Relaxed structures: Fd-3m Ge(100) on Pm-3m BaZrO3(100)

1 cell of Ge(100) on 1 of BaZrO3(100), with [01-1] along [010]; the film is strained by +4.9% and +4.9% in the plane and −4.3% along its normal. The learned potential PET-MAD placed the film on the substrate, for up to three pairs of terminations. DFT then relaxed up to 6 Å on each side of the interface, with the rest of the substrate held and the rest of the film rigid, and the same atoms of each slab alone.

The interface (Ba5Ge16H2O15Zr5), relaxed in r2SCAN+rVV10:
43
Lattice="4.1947 0 0 0 4.1947 0 0 0 56" pbc="T T F"
O 0.002 2.095 7.155
Zr 2.095 2.093 7.183
O 2.101 4.192 7.156
Ba 4.193 4.192 9.09
O 2.1 2.096 9.165
O 0.001 2.095 11.276
Zr 2.095 2.096 11.285
O 2.1 4.194 11.277
Ba 0 0 13.36
O 2.097 2.097 13.36
O 2.097 0 15.458
O 0 2.097 15.458
Zr 2.097 2.097 15.458
Ba 0 0 17.555
O 2.097 2.097 17.555
O 2.097 0 19.652
O 0 2.097 19.652
Zr 2.097 2.097 19.652
Ba 0 0.009 21.744
O 2.098 2.088 21.749
O 0.001 2.101 23.843
Zr 2.098 2.12 23.843
O 2.098 4.192 23.823
Ba 0.001 0.147 25.905
O 2.098 1.965 25.938
Ge 2.099 2.648 27.775
Ge 0.001 1.799 28.957
Ge 0.001 3.895 30.353
Ge 2.099 3.924 31.727
Ge 2.099 1.824 33.101
Ge 0.002 1.824 34.455
Ge 0.002 3.921 35.808
Ge 2.099 3.921 37.162
Ge 2.099 1.824 38.515
Ge 0.002 1.824 39.868
Ge 0.002 3.921 41.222
Ge 2.099 3.921 42.575
Ge 2.103 1.825 43.935
Ge 0.006 1.827 45.299
Ge 0.005 3.924 46.65
Ge 2.104 3.932 47.968
H 2.099 0.95 48.892
H 2.104 2.725 48.901

The strained slab of Fd-3m Ge(100) alone (Ge16H2), relaxed in r2SCAN+rVV10:
18
Lattice="4.1947 0 0 0 4.1947 0 0 0 34.56" pbc="T T F"
Ge 2.103 2.691 6.735
Ge 0.005 1.805 7.85
Ge 0.006 3.944 9.286
Ge 2.103 3.927 10.675
Ge 2.098 1.833 12.053
Ge 0.001 1.833 13.407
Ge 0.001 3.93 14.76
Ge 2.098 3.93 16.114
Ge 2.098 1.833 17.467
Ge 0.001 1.833 18.821
Ge 0.001 3.93 20.174
Ge 2.098 3.93 21.528
Ge 2.102 1.833 22.887
Ge 0.005 1.836 24.252
Ge 0.004 3.933 25.603
Ge 2.103 3.941 26.92
H 2.098 0.959 27.845
H 2.103 2.734 27.853

The interface (Ba5Ge16H2O15Zr5), relaxed in r2SCAN+rVV10:
43
Lattice="4.1947 0 0 0 4.1947 0 0 0 56" pbc="T T F"
O 2.089 2.092 7.018
Ba 0.007 0.002 7.168
Zr 2.098 2.097 9.059
O 4.193 2.091 9.085
O 2.095 4.192 9.085
O 2.097 2.096 11.21
Ba 0 4.194 11.232
O 2.097 0 13.299
O 0 2.097 13.299
Zr 2.097 2.097 13.299
Ba 0 0 15.397
O 2.097 2.097 15.397
O 2.097 0 17.494
O 0 2.097 17.494
Zr 2.097 2.097 17.494
Ba 0 0 19.591
O 2.097 2.097 19.591
O 0.001 2.086 21.669
Zr 2.098 2.081 21.682
O 2.098 4.187 21.701
O 2.095 2.13 23.79
Ba 0.004 4.129 23.809
O 4.191 2.033 25.688
Zr 2.108 1.996 25.837
O 2.089 4.161 25.92
Ge 2.079 3.751 27.937
Ge 4.178 0.414 29.003
Ge 4.18 2.489 30.422
Ge 2.083 2.402 31.797
Ge 2.082 0.305 33.171
Ge 4.179 0.305 34.524
Ge 4.179 2.403 35.878
Ge 2.082 2.403 37.231
Ge 2.082 0.305 38.584
Ge 4.179 0.305 39.938
Ge 4.179 2.403 41.291
Ge 2.082 2.403 42.645
Ge 2.086 0.306 44.004
Ge 4.184 0.308 45.369
Ge 4.182 2.406 46.72
Ge 2.086 2.413 48.038
H 2.087 1.207 48.97
H 2.082 3.626 48.962
